Relaxed structures from a DFT study of Ni on Al's site paired with one Al vacancy in Al3Ni (Pnma)

They can include metastable forms and reference structures, such as a clean host or a free molecule. Learned potentials proposed many of the starting structures, and made any amorphous part.

A periodic cell (Al94Ni33), relaxed in r2SCAN:
127
Lattice="-13.1669 0 0 -6.5835 -7.3073 -9.5349 6.5835 -7.3073 9.5349" pbc="T T T"
Al -15.332 -6.909 -8.905
Al -8.738 -6.9 -8.9
Al -12.035 -6.881 -7.759
Al -5.459 -6.883 -7.791
Ni -12.313 -9.134 -6.901
Ni -5.728 -9.126 -6.893
Al -16.398 -5.476 -6.753
Al -9.774 -5.472 -6.789
Al -14.288 -7.713 -6.515
Al -7.713 -7.701 -6.483
Al -11.003 -7.758 -5.382
Al -4.415 -7.721 -5.42
Ni -15.605 -9.133 -5.054
Al -6.555 -5.486 -5.148
Al -13.113 -5.381 -5.082
Ni -9.008 -9.14 -5.045
Ni -10.76 -5.53 -4.677
Ni -4.162 -5.478 -4.508
Al -13.249 -9.119 -4.36
Al -6.646 -9.132 -4.364
Al -15.34 -11.364 -4.136
Al -8.741 -11.372 -4.138
Al -15.352 -6.887 -4.141
Al -15.365 -4.054 -4.111
Al -8.834 -6.869 -4.048
Al -8.875 -4.141 -4.043
Ni -12.053 -3.972 -3.173
Al -5.467 -11.38 -3.024
Al -12.029 -11.348 -3.023
Al -5.431 -6.913 -3.027
Al -5.431 -4.053 -3.022
Al -11.914 -6.657 -2.929
Al -9.905 -9.12 -2.781
Al -3.346 -9.126 -2.787
Ni -14.059 -5.503 -2.671
Ni -7.366 -5.484 -2.707
Ni -12.27 -9.07 -2.146
Ni -5.718 -9.147 -2.115
Ni -5.721 -1.828 -2.111
Ni -12.316 -1.75 -2.054
Al -9.818 -12.765 -1.982
Al -3.232 -12.791 -1.989
Al -3.226 -5.483 -1.977
Al -14.267 -10.518 -1.756
Al -14.258 -7.712 -1.774
Al -7.688 -7.707 -1.753
Al -14.152 -3.275 -1.785
Al -7.71 -3.264 -1.779
Al -7.701 -10.55 -1.739
Al -11.066 -3.478 -0.881
Al -4.414 -10.552 -0.633
Al -11 -10.526 -0.638
Al -10.988 -7.709 -0.598
Al -4.415 -7.723 -0.636
Al -4.408 -3.238 -0.631
Al -13.103 -12.768 -0.402
Al -6.523 -12.801 -0.388
Al -13.074 -5.504 -0.432
Al -6.533 -5.471 -0.421
Ni -9.013 -9.125 -0.263
Ni -2.429 -9.129 -0.28
Ni -9.053 -1.872 -0.312
Ni -2.407 -1.837 -0.299
Ni -10.729 -12.782 0.263
Ni -4.147 -12.791 0.266
Ni -4.148 -5.479 0.269
Al -6.644 -9.13 0.401
Al -0.069 -9.128 0.41
Ni -10.774 -5.518 0.368
Al -6.669 -1.848 0.381
Al -0.032 -1.822 0.383
Al -8.75 -11.376 0.638
Al -2.153 -11.365 0.631
Al -8.746 -6.874 0.628
Al -2.163 -6.896 0.626
Al -8.816 -4.098 0.602
Al -2.138 -4.073 0.595
Al 1.117 -11.372 1.745
Al -5.469 -6.893 1.739
Al -5.473 -4.075 1.743
Al 1.119 -4.042 1.715
Al -5.448 -11.389 1.782
Al 1.096 -6.902 1.786
Al -3.352 -9.167 1.997
Al -9.936 -9.127 1.991
Al -9.944 -1.83 1.959
Al -3.345 -1.822 1.963
Ni -7.442 -12.786 2.132
Ni -0.844 -12.786 2.108
Ni -7.449 -5.481 2.129
Ni -0.866 -5.481 2.113
Ni -5.718 -9.141 2.652
Ni 0.849 -9.144 2.66
Al -9.831 -5.486 2.787
Al -3.232 -5.476 2.771
Al -7.725 -10.54 3.01
Al -7.681 -7.723 3.045
Al -1.139 -7.731 3.017
Al -7.723 -3.238 2.989
Al -1.119 -3.237 3.005
Al -1.14 -10.579 3.069
Al 2.173 -10.543 4.123
Al -4.428 -7.727 4.136
Al -4.408 -3.234 4.118
Al 2.158 -3.242 4.122
Al -4.45 -10.547 4.222
Al 2.163 -7.73 4.152
Al 0.066 -5.487 4.359
Al -6.524 -5.45 4.369
Ni -9.01 -9.124 4.5
Ni -2.43 -9.139 4.497
Ni -4.15 -5.473 5.032
Ni 2.432 -5.48 5.046
Al -6.639 -9.275 5.245
Al -0.067 -9.141 5.179
Al -8.744 -6.885 5.402
Al -2.182 -6.902 5.397
Al -5.467 -6.878 6.515
Al 1.12 -6.897 6.523
Al -3.447 -9.238 6.689
Al 3.263 -9.142 6.766
Ni -7.438 -5.452 6.877
Ni -0.87 -5.497 6.885
Al -1.144 -7.753 7.772
Al -7.71 -7.692 7.788
Al -4.393 -7.729 8.899
Al 2.177 -7.725 8.898

A periodic cell (Al94Ni33), relaxed in r2SCAN:
127
Lattice="-13.1669 0 0 -6.5835 -7.3073 -9.5349 6.5835 -7.3073 9.5349" pbc="T T T"
Al -15.318 -6.888 -8.89
Al -8.748 -6.894 -8.912
Al -12.05 -6.886 -7.776
Al -5.441 -6.885 -7.777
Ni -12.316 -9.133 -6.891
Ni -5.726 -9.132 -6.871
Al -16.392 -5.467 -6.73
Al -9.779 -5.46 -6.743
Al -14.283 -7.707 -6.5
Al -7.705 -7.723 -6.521
Al -11.003 -7.743 -5.397
Al -4.418 -7.723 -5.399
Al -6.536 -5.486 -5.175
Ni -9.014 -9.15 -5.05
Al -13.101 -5.361 -5.053
Ni -15.597 -9.129 -5.035
Ni -10.722 -5.52 -4.564
Ni -4.172 -5.483 -4.497
Al -13.233 -9.137 -4.36
Al -6.648 -9.139 -4.37
Al -8.786 -4.087 -4.194
Al -15.347 -11.377 -4.125
Al -8.752 -11.385 -4.142
Al -15.349 -6.877 -4.141
Al -8.761 -6.91 -4.124
Al -15.379 -4.04 -4.135
Al -12.037 -11.372 -3.017
Al -5.47 -11.376 -3.025
Al -5.475 -6.897 -3.022
Al -12.037 -6.818 -3.011
Al -5.474 -4.067 -3.023
Al -9.925 -9.138 -2.792
Al -3.358 -9.132 -2.78
Ni -11.89 -4.129 -2.847
Ni -14.062 -5.492 -2.675
Ni -7.468 -5.476 -2.669
Ni -12.297 -9.113 -2.124
Ni -5.731 -9.14 -2.114
Ni -5.727 -1.83 -2.114
Al -9.809 -12.759 -1.976
Al -3.236 -12.8 -1.981
Al -3.238 -5.47 -1.992
Al -9.868 -5.393 -2.025
Ni -12.28 -1.748 -2.013
Al -14.288 -10.536 -1.753
Al -14.29 -7.718 -1.764
Al -14.131 -3.234 -1.84
Al -7.718 -3.241 -1.771
Al -7.714 -10.561 -1.734
Al -7.716 -7.714 -1.736
Al -11.062 -3.285 -0.668
Al -10.976 -10.534 -0.635
Al -4.419 -10.547 -0.622
Al -10.966 -7.723 -0.644
Al -4.417 -7.726 -0.634
Al -4.41 -3.237 -0.637
Al -13.057 -5.463 -0.468
Al -13.095 -12.78 -0.399
Al -6.518 -12.775 -0.389
Al -6.529 -5.476 -0.415
Ni -9.01 -9.133 -0.258
Ni -2.43 -9.13 -0.272
Ni -9.031 -1.839 -0.285
Ni -2.412 -1.838 -0.28
Ni -10.714 -12.77 0.278
Ni -4.148 -12.786 0.284
Ni -10.714 -5.502 0.278
Ni -4.148 -5.479 0.263
Al -6.648 -9.147 0.392
Al -0.061 -9.132 0.392
Al -6.653 -1.834 0.388
Al -0.048 -1.808 0.407
Al -2.157 -11.371 0.631
Al -2.162 -6.898 0.627
Al -8.768 -4.074 0.619
Al -2.13 -4.078 0.561
Al -8.72 -11.346 0.699
Al -8.719 -6.922 0.684
Al 1.127 -11.369 1.736
Al -5.473 -6.893 1.731
Al 1.108 -6.888 1.727
Al -5.476 -4.073 1.74
Al 1.127 -4.067 1.741
Al -5.443 -11.388 1.811
Al -3.334 -9.196 2.021
Al -9.901 -9.13 2.016
Al -9.941 -1.825 1.973
Al -3.354 -1.835 1.968
Ni -0.846 -12.792 2.098
Ni -7.45 -5.483 2.118
Ni -0.862 -5.477 2.096
Ni -7.438 -12.781 2.156
Ni -5.664 -9.14 2.576
Ni 0.863 -9.127 2.636
Al -9.817 -5.488 2.792
Al -3.229 -5.467 2.764
Al -1.098 -10.545 3.024
Al -1.123 -7.723 3.022
Al -7.72 -3.242 3.012
Al -1.127 -3.245 2.999
Al -7.618 -10.496 3.134
Al -7.602 -7.759 3.14
Al 2.123 -10.556 4.131
Al -4.47 -7.75 4.139
Al 2.123 -7.699 4.129
Al -4.42 -3.246 4.121
Al 2.169 -3.24 4.125
Al -4.656 -10.475 4.419
Al -6.544 -5.472 4.377
Al 0.052 -5.496 4.358
Ni -9.112 -9.123 4.456
Ni -2.453 -9.141 4.494
Ni -4.165 -5.497 5.025
Ni 2.421 -5.473 5.038
Al -0.08 -9.126 5.176
Al -8.773 -6.902 5.397
Al -2.193 -6.91 5.396
Al -5.46 -6.896 6.538
Al 1.119 -6.896 6.52
Al -3.456 -9.284 6.713
Al 3.253 -9.141 6.747
Ni -7.443 -5.473 6.886
Ni -0.869 -5.495 6.881
Al -7.706 -7.727 7.765
Al -1.14 -7.736 7.778
Al -4.379 -7.704 8.914
Al 2.175 -7.725 8.896

A periodic cell (Al94Ni33), relaxed in r2SCAN:
127
Lattice="-13.1669 0 0 -6.5835 -7.3073 -9.5349 6.5835 -7.3073 9.5349" pbc="T T T"
Al -8.756 -6.89 -8.896
Al -15.309 -6.907 -8.842
Al -12.088 -6.891 -7.752
Al -5.414 -6.884 -7.74
Ni -12.316 -9.127 -6.875
Ni -5.701 -9.117 -6.854
Al -9.79 -5.479 -6.753
Al -16.394 -5.447 -6.704
Al -7.694 -7.718 -6.519
Al -14.353 -7.633 -6.322
Al -10.989 -7.745 -5.388
Al -4.233 -7.693 -5.35
Al -6.531 -5.485 -5.184
Ni -9.002 -9.155 -5.055
Ni -15.59 -9.227 -5.049
Al -13.073 -5.293 -5.02
Ni -10.682 -5.539 -4.542
Ni -4.217 -5.438 -4.484
Al -13.255 -9.124 -4.356
Al -6.617 -9.125 -4.39
Al -8.725 -4.09 -4.182
Al -15.339 -11.409 -4.145
Al -8.737 -11.386 -4.144
Al -8.74 -6.923 -4.118
Al -15.382 -4.107 -4.123
Al -12.039 -11.363 -3.017
Al -5.48 -11.387 -3.03
Al -5.491 -6.905 -3.044
Al -12.063 -6.8 -3.023
Al -5.485 -4.067 -3.012
Ni -11.919 -3.965 -3.045
Al -3.413 -9.096 -2.861
Al -9.93 -9.15 -2.803
Ni -14.042 -5.454 -2.656
Ni -7.473 -5.48 -2.646
Ni -5.75 -9.155 -2.112
Ni -12.303 -9.11 -2.13
Al -3.209 -5.62 -2.082
Al -9.915 -5.357 -2.061
Ni -5.729 -1.832 -2.105
Al -9.81 -12.753 -1.97
Al -3.244 -12.793 -1.974
Ni -12.325 -1.705 -2.043
Al -14.349 -7.702 -1.916
Al -14.296 -10.519 -1.772
Al -14.134 -3.248 -1.785
Al -7.723 -3.233 -1.758
Al -7.722 -10.568 -1.735
Al -7.715 -7.726 -1.74
Al -10.97 -7.703 -0.673
Al -4.433 -7.724 -0.652
Al -11.098 -3.282 -0.716
Al -4.414 -10.553 -0.647
Al -10.991 -10.531 -0.635
Al -4.403 -3.253 -0.642
Al -13.063 -5.488 -0.463
Al -13.094 -12.787 -0.38
Al -6.524 -12.798 -0.384
Al -6.521 -5.479 -0.407
Ni -9.012 -9.13 -0.26
Ni -2.438 -9.119 -0.305
Ni -9.031 -1.842 -0.261
Ni -2.416 -1.838 -0.284
Ni -4.138 -5.482 0.242
Ni -10.716 -12.78 0.291
Ni -4.157 -12.791 0.291
Ni -10.723 -5.489 0.263
Al -6.64 -9.149 0.407
Al -0.069 -9.075 0.35
Al -6.659 -1.834 0.413
Al -0.051 -1.783 0.425
Al -2.165 -11.364 0.623
Al -8.745 -6.902 0.65
Al -2.153 -6.89 0.591
Al -8.779 -4.08 0.613
Al -2.13 -4.088 0.566
Al -8.742 -11.381 0.661
Al 1.132 -11.358 1.746
Al -5.452 -6.903 1.734
Al 1.12 -6.886 1.727
Al -5.459 -4.075 1.742
Al 1.127 -4.058 1.723
Al -5.455 -11.389 1.788
Al -3.354 -9.156 1.988
Al -9.934 -9.129 1.988
Al -9.923 -1.843 2
Al -3.349 -1.831 1.976
Ni -0.843 -12.781 2.1
Ni -7.441 -5.494 2.106
Ni -0.86 -5.48 2.101
Ni -7.442 -12.78 2.206
Ni 0.856 -9.122 2.625
Ni -5.709 -9.149 2.659
Al -9.818 -5.485 2.78
Al -3.224 -5.482 2.76
Al -7.727 -10.52 3.021
Al -1.115 -10.534 3.002
Al -1.13 -7.718 3.007
Al -7.698 -3.247 2.996
Al -1.107 -3.245 3.003
Al -7.668 -7.731 3.068
Al 2.156 -10.521 4.143
Al -4.437 -7.732 4.142
Al 2.164 -7.723 4.125
Al 2.159 -3.259 4.124
Al -4.417 -3.238 4.125
Al -4.436 -10.567 4.245
Al -6.515 -5.472 4.356
Al 0.061 -5.497 4.354
Ni -9.01 -9.132 4.524
Ni -2.431 -9.13 4.493
Ni -4.152 -5.479 5.026
Ni 2.426 -5.495 5.037
Al -0.069 -9.12 5.169
Al -6.633 -9.309 5.268
Al -8.752 -6.892 5.414
Al -2.188 -6.907 5.409
Al -5.469 -6.866 6.525
Al 1.12 -6.906 6.522
Al -3.466 -9.303 6.693
Al 3.252 -9.13 6.773
Ni -7.446 -5.457 6.897
Ni -0.868 -5.505 6.888
Al -7.726 -7.691 7.797
Al -1.148 -7.737 7.801
Al -4.367 -7.703 8.905
Al 2.16 -7.727 8.919

A periodic cell (Al94Ni33), relaxed in r2SCAN:
127
Lattice="-13.1669 0 0 -6.5835 -7.3073 -9.5349 6.5835 -7.3073 9.5349" pbc="T T T"
Al -15.335 -6.882 -8.867
Al -8.751 -6.897 -8.891
Al -12.034 -6.888 -7.76
Al -5.419 -6.911 -7.829
Ni -12.297 -9.135 -6.874
Ni -5.72 -9.135 -6.898
Al -16.403 -5.475 -6.727
Al -9.77 -5.472 -6.737
Al -14.274 -7.719 -6.503
Al -7.678 -7.727 -6.52
Al -10.986 -7.746 -5.382
Al -4.437 -7.717 -5.405
Al -6.524 -5.485 -5.185
Al -13.081 -5.325 -5.07
Ni -9 -9.153 -5.049
Ni -15.609 -9.131 -5.037
Ni -10.693 -5.526 -4.539
Ni -4.18 -5.48 -4.487
Al -13.235 -9.142 -4.37
Al -6.641 -9.142 -4.363
Al -8.729 -4.041 -4.187
Al -15.35 -11.367 -4.13
Al -8.733 -11.398 -4.144
Al -15.36 -6.894 -4.148
Al -8.73 -6.905 -4.13
Al -15.391 -4.064 -4.118
Al -12.047 -11.375 -3.025
Al -5.481 -11.381 -3.022
Al -5.499 -6.892 -3.018
Al -12.082 -6.815 -3.032
Ni -12.079 -4.085 -3.008
Al -5.494 -4.057 -3.017
Al -9.92 -9.139 -2.801
Al -3.375 -9.14 -2.78
Ni -14.117 -5.527 -2.665
Ni -7.488 -5.444 -2.641
Ni -12.299 -9.117 -2.134
Ni -5.742 -9.14 -2.101
Al -9.929 -5.402 -2.09
Ni -5.722 -1.828 -2.102
Ni -12.369 -1.744 -2.066
Al -9.824 -12.784 -1.997
Al -3.251 -12.783 -1.973
Al -3.276 -5.49 -1.98
Al -14.293 -10.532 -1.754
Al -14.302 -7.737 -1.767
Al -14.188 -3.277 -1.796
Al -7.719 -10.564 -1.737
Al -7.723 -7.708 -1.732
Al -7.767 -3.195 -1.75
Al -10.94 -3.223 -0.882
Al -10.983 -7.706 -0.671
Al -4.433 -10.55 -0.612
Al -10.99 -10.54 -0.648
Al -4.433 -7.725 -0.624
Al -4.41 -3.249 -0.633
Al -13.059 -5.453 -0.489
Al -13.1 -12.783 -0.408
Al -6.517 -12.78 -0.374
Al -6.531 -5.467 -0.391
Ni -9.017 -9.131 -0.267
Ni -2.443 -9.131 -0.267
Ni -2.402 -1.84 -0.295
Ni -8.966 -1.828 -0.16
Ni -10.729 -5.477 0.231
Ni -10.728 -12.785 0.255
Ni -4.15 -12.782 0.3
Ni -4.152 -5.488 0.289
Al -6.652 -9.147 0.423
Al -0.061 -9.128 0.389
Al -6.614 -1.832 0.406
Al -0.013 -1.804 0.365
Al -2.16 -11.378 0.622
Al -2.156 -6.886 0.608
Al -8.799 -4.071 0.639
Al -2.137 -4.078 0.593
Al -8.757 -11.379 0.653
Al -8.76 -6.892 0.652
Al 1.151 -11.374 1.736
Al 1.137 -6.876 1.718
Al -12.006 -4.03 1.663
Al -5.435 -11.387 1.843
Al -5.465 -6.905 1.774
Al -5.465 -4.075 1.759
Al -3.358 -9.182 2.019
Al -9.928 -9.125 1.989
Al -9.942 -1.824 2.01
Al -3.337 -1.835 1.973
Ni -0.833 -12.794 2.093
Ni -7.453 -5.482 2.118
Ni -0.841 -5.471 2.089
Ni -7.437 -12.783 2.165
Ni 0.874 -9.125 2.626
Ni -5.724 -9.152 2.681
Al -9.825 -5.477 2.794
Al -3.215 -5.48 2.771
Al -7.734 -10.534 3.018
Al -1.079 -10.547 2.983
Al -1.097 -7.714 2.978
Al -7.716 -3.234 3.007
Al -1.094 -3.247 3.003
Al -7.688 -7.726 3.064
Al 2.144 -10.538 4.133
Al 2.153 -7.715 4.13
Al 2.153 -3.253 4.115
Al -4.405 -3.247 4.13
Al -4.419 -7.76 4.175
Al 0.068 -5.494 4.35
Al -4.453 -10.511 4.388
Ni -2.396 -9.136 4.384
Al -6.529 -5.471 4.369
Ni -9.029 -9.13 4.51
Ni -4.148 -5.494 5.029
Ni 2.424 -5.48 5.047
Al -0.099 -9.124 5.186
Al -6.674 -9.287 5.268
Al -8.766 -6.888 5.41
Al -2.166 -6.936 5.375
Al -5.489 -6.878 6.528
Al 1.112 -6.905 6.524
Al 3.249 -9.141 6.768
Ni -7.458 -5.458 6.884
Ni -0.877 -5.518 6.896
Al -1.172 -7.759 7.798
Al -7.736 -7.687 7.786
Al -4.299 -7.755 8.806
Al 2.182 -7.716 8.898

A periodic cell (Al94Ni33), relaxed in r2SCAN:
127
Lattice="-13.1669 0 0 -6.5835 -7.3073 -9.5349 6.5835 -7.3073 9.5349" pbc="T T T"
Al -15.347 -6.899 -8.888
Al -8.738 -6.896 -8.872
Al -5.431 -6.883 -7.779
Al -11.934 -6.882 -7.493
Ni -12.333 -9.185 -6.916
Ni -5.713 -9.133 -6.879
Al -16.39 -5.472 -6.729
Al -9.705 -5.478 -6.68
Al -14.277 -7.738 -6.532
Al -7.681 -7.715 -6.496
Al -4.414 -7.72 -5.399
Al -6.536 -5.507 -5.159
Ni -8.945 -9.19 -5.056
Al -13.073 -5.33 -5.069
Ni -15.599 -9.126 -5.04
Ni -10.717 -5.458 -4.561
Ni -4.167 -5.477 -4.486
Al -6.622 -9.152 -4.365
Al -13.183 -9.118 -4.443
Al -8.731 -11.403 -4.155
Al -15.336 -6.881 -4.159
Al -8.915 -6.94 -4.177
Al -8.723 -4.087 -4.191
Al -15.341 -11.36 -4.121
Al -15.37 -4.057 -4.107
Al -12.006 -6.862 -3.132
Al -12.047 -11.368 -3.036
Al -5.455 -11.388 -3.012
Al -5.476 -6.9 -3.013
Al -5.478 -4.066 -3.019
Ni -11.977 -3.955 -3.044
Al -9.939 -9.163 -2.84
Al -3.361 -9.126 -2.784
Ni -14.055 -5.505 -2.683
Ni -7.485 -5.495 -2.68
Ni -12.299 -9.111 -2.179
Ni -5.733 -9.146 -2.102
Al -9.929 -5.357 -2.086
Ni -5.728 -1.832 -2.084
Al -9.81 -12.75 -1.986
Al -3.235 -5.491 -1.985
Ni -12.347 -1.698 -2.047
Al -3.24 -12.797 -1.946
Al -14.284 -10.521 -1.75
Al -14.266 -7.721 -1.776
Al -7.74 -7.726 -1.786
Al -14.15 -3.265 -1.774
Al -7.724 -3.248 -1.766
Al -7.705 -10.572 -1.741
Al -10.999 -10.529 -0.656
Al -10.991 -7.706 -0.696
Al -11.126 -3.289 -0.729
Al -4.42 -10.562 -0.613
Al -4.416 -7.73 -0.629
Al -4.421 -3.236 -0.601
Al -13.076 -5.493 -0.469
Al -13.106 -12.771 -0.388
Al -6.535 -5.486 -0.416
Al -6.503 -12.86 -0.325
Ni -9.02 -9.134 -0.288
Ni -2.431 -9.13 -0.267
Ni -9.055 -1.849 -0.298
Ni -2.424 -1.841 -0.262
Ni -10.735 -5.495 0.239
Ni -10.726 -12.779 0.259
Ni -4.148 -12.804 0.341
Ni -4.148 -5.485 0.268
Al -6.654 -9.133 0.4
Al -0.053 -9.121 0.389
Al -6.691 -1.846 0.413
Al -0.065 -1.792 0.42
Al -8.749 -11.381 0.647
Al -2.165 -11.37 0.647
Al -8.758 -6.909 0.634
Al -2.154 -6.894 0.619
Al -8.803 -4.077 0.608
Al -2.146 -4.071 0.604
Al 1.154 -11.357 1.736
Al -5.472 -6.904 1.744
Al 1.125 -6.896 1.717
Al 1.13 -4.068 1.718
Al -5.442 -11.388 1.816
Al -5.478 -4.1 1.759
Al -3.354 -9.162 2.01
Al -9.929 -9.133 1.978
Al -9.942 -1.836 1.967
Ni -0.816 -12.77 2.104
Ni -7.463 -5.498 2.101
Ni -0.854 -5.486 2.107
Al -3.376 -1.715 2.067
Ni -7.43 -12.792 2.154
Ni 0.872 -9.125 2.639
Ni -5.724 -9.145 2.663
Al -9.824 -5.48 2.779
Al -3.225 -5.487 2.777
Al -7.735 -10.536 3.016
Al -1.087 -10.531 3.017
Al -1.114 -7.719 3.019
Al -7.736 -3.256 3.003
Al -1.104 -3.248 2.994
Al -7.692 -7.729 3.063
Al 2.16 -10.54 4.134
Al -4.434 -7.728 4.146
Al 2.171 -7.715 4.127
Al -4.395 -3.184 4.127
Al 2.175 -3.249 4.121
Al -4.452 -10.522 4.268
Al -6.532 -5.454 4.355
Al 0.078 -5.501 4.364
Ni -9.018 -9.13 4.527
Ni -2.422 -9.124 4.501
Ni -4.157 -5.477 5.022
Ni 2.437 -5.482 5.04
Al -0.053 -9.123 5.184
Al -6.654 -9.285 5.27
Al -8.752 -6.886 5.42
Al -2.178 -6.898 5.407
Al -5.491 -6.858 6.517
Al 1.139 -6.906 6.537
Al -3.472 -9.3 6.697
Al 3.244 -9.128 6.796
Ni -7.458 -5.452 6.899
Ni -0.854 -5.508 6.908
Al -7.742 -7.685 7.811
Al -1.144 -7.747 7.787
Al -4.391 -7.706 8.89
Al 2.154 -7.731 8.973

A periodic cell (Al94Ni33), relaxed in r2SCAN:
127
Lattice="-13.1669 0 0 -6.5835 -7.3073 -9.5349 6.5835 -7.3073 9.5349" pbc="T T T"
Al -15.333 -6.892 -8.893
Al -8.737 -6.905 -8.857
Al -5.479 -6.885 -7.765
Al -12.015 -6.888 -7.727
Ni -12.293 -9.125 -6.868
Ni -5.721 -9.13 -6.879
Al -16.399 -5.477 -6.744
Al -9.787 -5.46 -6.716
Al -14.276 -7.714 -6.515
Al -7.765 -7.69 -6.392
Al -10.816 -7.736 -5.354
Al -4.417 -7.718 -5.396
Ni -8.997 -9.252 -5.061
Al -6.545 -5.506 -5.114
Al -13.084 -5.303 -5.061
Ni -15.594 -9.124 -5.044
Ni -10.739 -5.516 -4.537
Ni -4.156 -5.478 -4.493
Al -13.209 -9.125 -4.388
Al -6.669 -9.106 -4.361
Al -15.334 -6.879 -4.155
Al -8.745 -4.142 -4.184
Al -15.341 -11.362 -4.131
Al -15.375 -4.053 -4.109
Al -12.056 -11.37 -3.027
Al -5.464 -11.376 -3.023
Al -5.483 -6.879 -3.008
Al -12.063 -6.83 -3.044
Al -5.459 -4.051 -3.023
Ni -11.958 -3.979 -3.037
Al -9.989 -9.115 -2.879
Al -3.369 -9.128 -2.795
Ni -14.064 -5.503 -2.675
Ni -7.449 -5.436 -2.642
Ni -12.322 -9.127 -2.126
Ni -5.737 -9.135 -2.113
Al -9.856 -5.479 -2.098
Ni -5.718 -1.818 -2.102
Al -9.819 -12.759 -1.98
Al -3.238 -12.781 -1.968
Al -3.239 -5.484 -1.984
Ni -12.339 -1.713 -2.041
Al -7.786 -7.696 -1.904
Al -7.717 -10.548 -1.77
Al -14.297 -7.725 -1.766
Al -14.144 -3.268 -1.777
Al -7.715 -3.219 -1.773
Al -14.305 -10.538 -1.74
Al -11.091 -3.317 -0.751
Al -10.987 -10.535 -0.654
Al -10.992 -7.709 -0.677
Al -4.417 -10.548 -0.628
Al -4.411 -7.724 -0.638
Al -4.407 -3.239 -0.629
Al -13.07 -5.493 -0.46
Al -13.111 -12.782 -0.387
Al -6.51 -12.802 -0.376
Al -6.513 -5.47 -0.418
Ni -9.014 -9.115 -0.318
Ni -2.436 -9.131 -0.254
Ni -9.039 -1.839 -0.287
Ni -2.411 -1.843 -0.274
Ni -10.731 -12.78 0.276
Ni -4.141 -12.79 0.303
Ni -10.722 -5.494 0.253
Ni -4.141 -5.48 0.273
Al -6.657 -9.098 0.366
Al -0.054 -9.128 0.39
Al -6.653 -1.825 0.404
Al -0.059 -1.795 0.422
Al -8.744 -11.367 0.636
Al -8.738 -6.897 0.612
Al -2.159 -6.897 0.628
Al -8.786 -4.072 0.596
Al -2.126 -4.088 0.592
Al -2.16 -11.378 0.652
Al 1.128 -11.374 1.745
Al -5.468 -6.9 1.741
Al 1.131 -6.893 1.724
Al -5.469 -4.071 1.744
Al 1.134 -4.065 1.716
Al -5.455 -11.375 1.787
Al -3.364 -9.167 2.012
Al -9.924 -9.12 1.963
Al -3.333 -1.857 1.988
Al -9.94 -1.828 1.973
Ni -7.45 -5.481 2.09
Ni -0.851 -5.497 2.107
Ni -7.432 -12.785 2.152
Ni -0.855 -12.787 2.166
Ni 0.877 -9.13 2.632
Ni -5.731 -9.143 2.652
Al -9.813 -5.482 2.771
Al -3.227 -5.489 2.769
Al -7.741 -10.531 3.011
Al -1.1 -10.528 3.022
Al -1.113 -7.733 3.017
Al -1.09 -3.261 3.001
Al -7.715 -3.24 3.004
Al -7.689 -7.72 3.061
Al 2.165 -10.545 4.122
Al -4.444 -7.744 4.145
Al 2.17 -7.717 4.125
Al -4.424 -3.259 4.123
Al 2.161 -3.235 4.122
Al -4.446 -10.556 4.258
Al -6.539 -5.458 4.355
Al 0.08 -5.516 4.353
Ni -9.016 -9.127 4.521
Ni -2.427 -9.141 4.502
Ni -4.164 -5.499 5.027
Ni 2.434 -5.473 5.03
Al -0.056 -9.126 5.177
Al -6.641 -9.306 5.265
Al -8.755 -6.886 5.417
Al -2.186 -6.913 5.404
Al -2.156 -4.124 5.371
Al -5.488 -6.874 6.518
Al 1.137 -6.895 6.525
Al -3.475 -9.293 6.686
Al 3.258 -9.141 6.782
Ni -7.454 -5.457 6.889
Ni -0.862 -5.499 6.892
Al -7.734 -7.682 7.811
Al -1.139 -7.74 7.781
Al -4.394 -7.711 8.908
Al 2.184 -7.718 8.914
